Relaxed structures: P213 RhSi(110) on Pnma LaLuO3(001)

3 cells of RhSi(110) on 2 of LaLuO3(001), with [1-11] along [010]; the film is strained by +4.0% and +2.4% in the plane and −1.4% along its normal. The learned potential PET-MAD placed the film on the substrate, for up to three pairs of terminations. DFT then relaxed up to 6 Å on each side of the interface, with the rest of the substrate held and the rest of the film rigid, and the same atoms of each slab alone.

The interface (28 La, 28 Lu, 84 O, 48 Rh and 48 Si atoms), relaxed in r2SCAN+rVV10:
236
Lattice="0 8.2952 0 -11.9123 0 0 0 0 46.08" pbc="T T F"
O -9.749 0.174 6.727
O -3.793 0.174 6.727
O -9.749 3.971 6.727
O -3.793 3.971 6.727
O -11.521 6.22 7.123
O -5.564 6.22 7.123
La -9.073 6.222 7.308
La -3.117 6.222 7.308
La -8.729 2.075 7.48
La -2.772 2.075 7.48
Lu -11.71 4.17 7.599
Lu -5.754 4.17 7.599
Lu -11.709 8.272 7.603
Lu -5.753 8.272 7.603
O -6.306 2.073 7.812
O -0.349 2.073 7.812
O -7.693 4.7 8.662
O -1.737 4.7 8.662
O -7.693 7.737 8.663
O -1.736 7.737 8.663
O -10.873 4.445 9.477
O -4.916 4.445 9.477
O -10.873 7.994 9.481
O -4.917 7.994 9.481
O -9.207 2.074 9.737
O -3.251 2.074 9.737
La -6.283 6.217 10.304
La -0.327 6.217 10.304
Lu -8.912 4.162 10.402
Lu -2.956 4.162 10.402
Lu -8.912 8.28 10.402
Lu -2.956 8.28 10.402
La -11.598 2.074 10.53
La -5.642 2.074 10.53
O -8.655 6.222 11.107
O -2.699 6.222 11.107
O -7.163 0.563 11.583
O -1.207 0.563 11.583
O -7.162 3.589 11.581
O -1.205 3.589 11.581
O -10.109 0.511 12.184
O -4.153 0.511 12.184
O -10.109 3.636 12.184
O -4.153 3.636 12.184
O -11.631 6.221 12.642
O -5.675 6.221 12.642
La -8.645 2.074 13.235
La -2.689 2.074 13.235
Lu -5.956 0 13.315
Lu 0 0 13.315
Lu -5.956 4.148 13.315
Lu 0 4.148 13.315
La -9.223 6.221 13.394
La -3.267 6.221 13.394
O -6.238 2.074 13.987
O -0.281 2.074 13.987
O -7.759 4.659 14.445
O -1.803 4.659 14.445
O -7.759 7.784 14.445
O -1.803 7.784 14.445
O -10.737 4.659 15.073
O -4.781 4.659 15.073
O -10.737 7.784 15.073
O -4.781 7.784 15.073
O -9.216 2.074 15.531
O -3.26 2.074 15.531
La -6.245 6.221 16.124
La -0.289 6.221 16.124
Lu -8.934 0 16.203
Lu -2.978 0 16.203
Lu -8.934 4.148 16.203
Lu -2.978 4.148 16.203
La -11.623 2.074 16.283
La -5.667 2.074 16.283
O -8.653 6.221 16.876
O -2.697 6.221 16.876
O -7.131 0.511 17.334
O -1.175 0.511 17.334
O -7.131 3.636 17.334
O -1.175 3.636 17.334
O -10.109 0.511 17.962
O -4.153 0.511 17.962
O -10.109 3.636 17.962
O -4.153 3.636 17.962
O -11.631 6.221 18.419
O -5.675 6.221 18.419
La -8.645 2.074 19.013
La -2.689 2.074 19.013
Lu -5.956 0 19.092
Lu 0 0 19.092
Lu -5.956 4.148 19.092
Lu 0 4.148 19.092
La -9.223 6.221 19.172
La -3.267 6.221 19.172
O -6.238 2.074 19.765
O -0.281 2.074 19.765
O -7.759 4.659 20.223
O -1.803 4.659 20.223
O -7.759 7.784 20.223
O -1.803 7.784 20.223
O -10.729 4.623 20.849
O -4.745 4.662 20.82
O -4.742 7.761 20.821
O -10.738 7.823 20.858
O -9.176 2.063 21.315
O -3.252 2.08 21.32
La -0.318 6.222 21.808
La -6.251 6.213 21.869
Lu -8.921 0.041 22
Lu -3.006 0.007 22.026
Lu -8.915 4.088 21.987
Lu -2.982 4.138 21.978
La -11.622 2.067 22.058
La -5.666 2.11 22.058
O -8.702 6.209 22.487
O -2.711 6.214 22.663
O -6.952 3.897 22.939
O -7.032 0.361 23.026
O -1.138 0.489 23.089
O -1.165 3.61 23.124
O -4.306 0.696 23.67
O -10.191 3.553 23.74
O -10.142 0.417 23.843
O -4.203 3.743 23.799
O -11.749 6.167 24.117
O -5.627 6.276 24.316
La -9.28 6.186 24.69
Lu -6.008 0.008 24.791
Lu -6.146 4.275 24.847
Lu -0.111 8.17 24.824
La -2.783 2.165 24.889
Lu -0.065 4.159 24.883
La -3.208 5.924 24.968
La -9.085 2.092 25.348
O -6.526 2.154 25.472
O -8.136 4.347 25.48
O -2.234 8.093 25.521
O -0.028 1.966 25.633
O -1.947 4.223 25.735
O -7.946 7.854 25.678
Si -6.035 2.13 27.066
Si -2.345 8.128 27.204
Si -10.625 5.507 27.26
Si -7.989 7.403 27.323
Si -11.828 1.673 27.363
Rh -8.253 5.049 27.548
Si -4.133 4.199 27.646
Rh -0.053 7.477 27.729
Rh -3.936 1.647 27.766
Rh -1.614 3.382 28.202
Rh -9.519 0.685 28.314
Rh -5.606 5.998 28.316
Rh -6.553 0.501 28.521
Rh -10.667 3.464 28.47
Rh -2.701 6.205 28.52
Si -8.45 2.662 29.032
Rh -6.154 3.317 29.056
Si -0.448 5.342 29.09
Si -4.351 7.937 29.097
Rh -1.858 0.71 29.325
Rh -9.963 6.244 29.363
Si -7.447 5.373 29.734
Si -3.254 2.646 29.829
Si -11.283 8.241 29.852
Si -0.431 2.611 30.153
Si -4.388 5.342 30.189
Si -8.361 8.116 30.197
Si -6.093 1.593 30.807
Rh -10.054 1.924 30.828
Rh -2.072 4.652 30.802
Si -2.081 7.139 30.839
Rh -6.037 7.383 30.839
Si -10.046 4.382 30.86
Rh -3.607 0.676 31.529
Rh -7.57 3.461 31.525
Rh -4.646 3.424 31.648
Rh -11.585 6.242 31.571
Rh -0.68 0.683 31.8
Rh -8.606 6.195 31.763
Rh -7.963 0.67 32.4
Si -2.341 2.634 32.415
Rh -0.022 3.435 32.4
Si -6.311 5.399 32.415
Rh -3.992 6.2 32.4
Si -10.282 8.164 32.415
Si -9.33 2.615 33.006
Si -1.388 5.38 33.006
Si -5.359 8.146 33.006
Si -6.368 2.59 33.447
Si -10.339 5.355 33.447
Si -2.397 8.12 33.447
Si -0.088 1.633 34.042
Si -4.059 4.398 34.042
Si -8.03 7.163 34.042
Rh -4.047 1.965 34.055
Rh -8.018 4.73 34.055
Rh -0.076 7.495 34.055
Rh -9.524 0.666 34.755
Rh -1.583 3.431 34.755
Rh -5.553 6.196 34.755
Rh -6.563 0.644 34.869
Rh -10.534 3.409 34.869
Rh -2.592 6.174 34.869
Rh -2.016 0.648 35.646
Rh -5.987 3.413 35.646
Rh -9.958 6.178 35.646
Si -8.292 2.686 35.656
Si -0.35 5.451 35.656
Si -4.321 8.216 35.656
Si -3.39 2.621 36.253
Si -7.361 5.386 36.253
Si -11.332 8.151 36.253
Si -0.334 2.68 36.675
Si -4.305 5.445 36.675
Si -8.276 8.21 36.675
Rh -9.957 1.96 37.192
Rh -2.016 4.725 37.192
Rh -5.987 7.49 37.192
Si -6 1.769 37.526
Si -9.97 4.534 37.526
Si -2.029 7.299 37.526
Rh -3.646 0.814 38.016
Rh -7.617 3.579 38.016
Rh -11.588 6.344 38.016
Rh -0.535 0.791 38.109
Rh -4.505 3.556 38.109
Rh -8.476 6.321 38.109
Si -2.225 2.655 38.675
Si -6.195 5.42 38.675
Si -10.166 8.185 38.675
Rh -7.856 0.805 38.806
Rh -11.827 3.57 38.806
Rh -3.885 6.335 38.806
Si -9.444 2.701 39.354
Si -1.503 5.466 39.354
Si -5.474 8.231 39.354

The strained slab of P213 RhSi(110) alone (48 Rh and 48 Si atoms), relaxed in r2SCAN+rVV10:
96
Lattice="0 8.2952 0 -11.9123 0 0 0 0 25.6" pbc="T T F"
Si -6.471 2.665 6.673
Si -10.442 5.43 6.673
Si -2.5 8.195 6.673
Rh -4.13 1.774 7.228
Rh -8.101 4.539 7.228
Rh -0.16 7.304 7.228
Si -0.048 1.496 7.327
Si -4.019 4.261 7.327
Si -7.99 7.026 7.327
Rh -9.652 0.55 7.923
Rh -1.71 3.315 7.923
Rh -5.681 6.08 7.923
Rh -6.712 0.669 8.05
Rh -10.682 3.433 8.05
Rh -2.741 6.198 8.05
Si -8.429 2.523 8.572
Si -0.487 5.288 8.572
Si -4.458 8.054 8.572
Rh -1.966 0.623 8.843
Rh -5.936 3.389 8.843
Rh -9.907 6.154 8.843
Si -3.463 2.541 9.356
Si -7.434 5.306 9.356
Si -11.404 8.071 9.356
Si -0.435 2.574 9.766
Si -4.406 5.339 9.766
Si -8.376 8.104 9.766
Si -6.108 1.57 10.395
Rh -10.043 1.904 10.401
Si -10.079 4.335 10.395
Rh -2.101 4.67 10.401
Si -2.137 7.1 10.395
Rh -6.072 7.435 10.401
Rh -3.625 0.669 11.108
Rh -7.596 3.434 11.108
Rh -11.567 6.199 11.108
Rh -0.674 0.646 11.318
Rh -4.645 3.411 11.318
Rh -8.615 6.176 11.318
Rh -7.983 0.646 11.973
Si -2.36 2.61 11.988
Rh -0.041 3.412 11.973
Si -6.331 5.375 11.988
Rh -4.012 6.177 11.973
Si -10.302 8.14 11.988
Si -9.35 2.592 12.579
Si -1.408 5.357 12.579
Si -5.379 8.122 12.579
Si -6.388 2.566 13.021
Si -10.359 5.331 13.021
Si -2.417 8.096 13.021
Si -0.108 1.61 13.615
Rh -4.067 1.942 13.629
Si -4.079 4.375 13.615
Rh -8.038 4.707 13.629
Si -8.05 7.14 13.615
Rh -0.096 7.472 13.629
Rh -9.544 0.643 14.328
Rh -1.602 3.408 14.328
Rh -5.573 6.173 14.328
Rh -6.583 0.62 14.443
Rh -10.554 3.385 14.443
Rh -2.612 6.151 14.443
Rh -2.036 0.625 15.219
Si -8.312 2.662 15.229
Rh -6.007 3.39 15.219
Si -0.37 5.427 15.229
Rh -9.978 6.155 15.219
Si -4.341 8.193 15.229
Si -3.41 2.598 15.826
Si -7.381 5.363 15.826
Si -11.352 8.128 15.826
Si -0.354 2.656 16.248
Si -4.325 5.421 16.248
Si -8.296 8.187 16.248
Rh -9.977 1.937 16.765
Rh -2.035 4.702 16.765
Rh -6.006 7.467 16.765
Si -6.019 1.745 17.099
Si -9.99 4.51 17.099
Si -2.049 7.275 17.099
Rh -3.666 0.791 17.589
Rh -7.637 3.556 17.589
Rh -11.608 6.321 17.589
Rh -0.554 0.767 17.682
Rh -4.525 3.532 17.682
Rh -8.496 6.297 17.682
Si -2.244 2.632 18.248
Si -6.215 5.397 18.248
Si -10.186 8.162 18.248
Rh -7.876 0.782 18.379
Rh -11.847 3.547 18.379
Rh -3.905 6.312 18.379
Si -9.464 2.678 18.927
Si -1.523 5.443 18.927
Si -5.494 8.208 18.927
